Relaxed structures: R-3m SrCN2(01-12) on Pm-3m LaAlO3(110)

1 cell of SrCN2(01-12) on 1 of LaAlO3(110), with [2-1-10] along [001]; the film is strained by −3.5% and −4.5% in the plane and +5.6% along its normal. The learned potential PET-MAD placed the film on the substrate, for up to three pairs of terminations. DFT then relaxed up to 6 Å on each side of the interface, with the rest of the substrate held and the rest of the film rigid, and the same atoms of each slab alone.

The interface (7 Al, 6 C, 7 La, 12 N, 21 O and 6 Sr atoms), relaxed in r2SCAN+rVV10:
59
Lattice="3.7748 0 0 0 5.3384 0 0 0 50.4" pbc="T T F"
O 1.888 4.324 7.034
O 0.001 2.528 7.935
La 0.001 5.275 7.999
Al 1.889 2.824 8.108
O 1.889 1.278 9.243
O 1.887 3.895 9.56
O 0 0.019 10.719
Al 1.888 0.003 10.718
La 3.773 2.647 10.744
O 1.888 1.38 12.012
O 1.89 4.064 12.127
La 0 0 13.395
O 0 2.669 13.395
Al 1.887 2.669 13.395
O 1.887 1.335 14.729
O 1.887 4.004 14.729
O 0 0 16.064
Al 1.887 0 16.064
La 0 2.669 16.064
O 1.887 1.335 17.398
O 1.887 4.004 17.398
La 0 0 18.733
O 0 2.669 18.733
Al 1.887 2.669 18.733
O 1.887 4.043 20.029
O 1.887 1.367 20.11
O 3.773 0.009 21.422
La 0 2.669 21.41
Al 1.885 5.331 21.406
O 1.893 3.928 22.643
O 1.888 1.254 22.841
O 0.005 2.626 24.044
Al 1.887 2.71 24.073
La 3.739 5.334 24.062
O 1.904 4.095 25.267
N 1.967 1.435 25.7
C 1.349 0.848 26.591
Sr 3.75 3.164 26.728
N 0.63 0.369 27.447
N 2.205 3.321 28.997
C 2.206 2.342 29.75
Sr 0.316 5.03 29.821
N 2.207 1.37 30.504
N 0.334 4.596 32.347
Sr 2.222 0.942 33.075
C 0.336 3.612 33.077
N 0.338 2.628 33.806
N 2.222 0.62 35.641
Sr 0.335 2.304 36.369
C 2.223 4.974 36.371
N 2.225 3.99 37.1
N 0.33 1.867 38.935
C 0.33 0.843 39.61
Sr 2.218 3.503 39.655
N 0.331 5.159 40.286
N 2.219 3.147 42.248
C 2.219 2.06 42.841
Sr 0.333 4.799 42.812
N 2.219 0.989 43.417

The strained slab of R-3m SrCN2(01-12) alone (6 C, 12 N and 6 Sr atoms), relaxed in r2SCAN+rVV10:
24
Lattice="3.7748 0 0 0 5.3384 0 0 0 30.72" pbc="T T F"
N 0.317 2.285 6.673
C 0.317 1.215 7.258
Sr 2.205 3.815 7.277
N 0.317 0.124 7.846
N 2.203 3.476 9.801
Sr 0.316 5.132 10.437
C 2.203 2.451 10.478
N 2.203 1.425 11.152
N 0.315 4.646 12.981
Sr 2.203 0.992 13.709
C 0.317 3.662 13.711
N 0.319 2.677 14.44
N 2.202 0.669 16.275
Sr 0.316 2.354 17.003
C 2.204 5.024 17.005
N 2.206 4.039 17.734
N 0.311 1.916 19.569
C 0.311 0.893 20.244
Sr 2.199 3.552 20.289
N 0.312 5.208 20.919
N 2.2 3.196 22.882
Sr 0.314 4.849 23.445
C 2.2 2.109 23.475
N 2.2 1.038 24.051
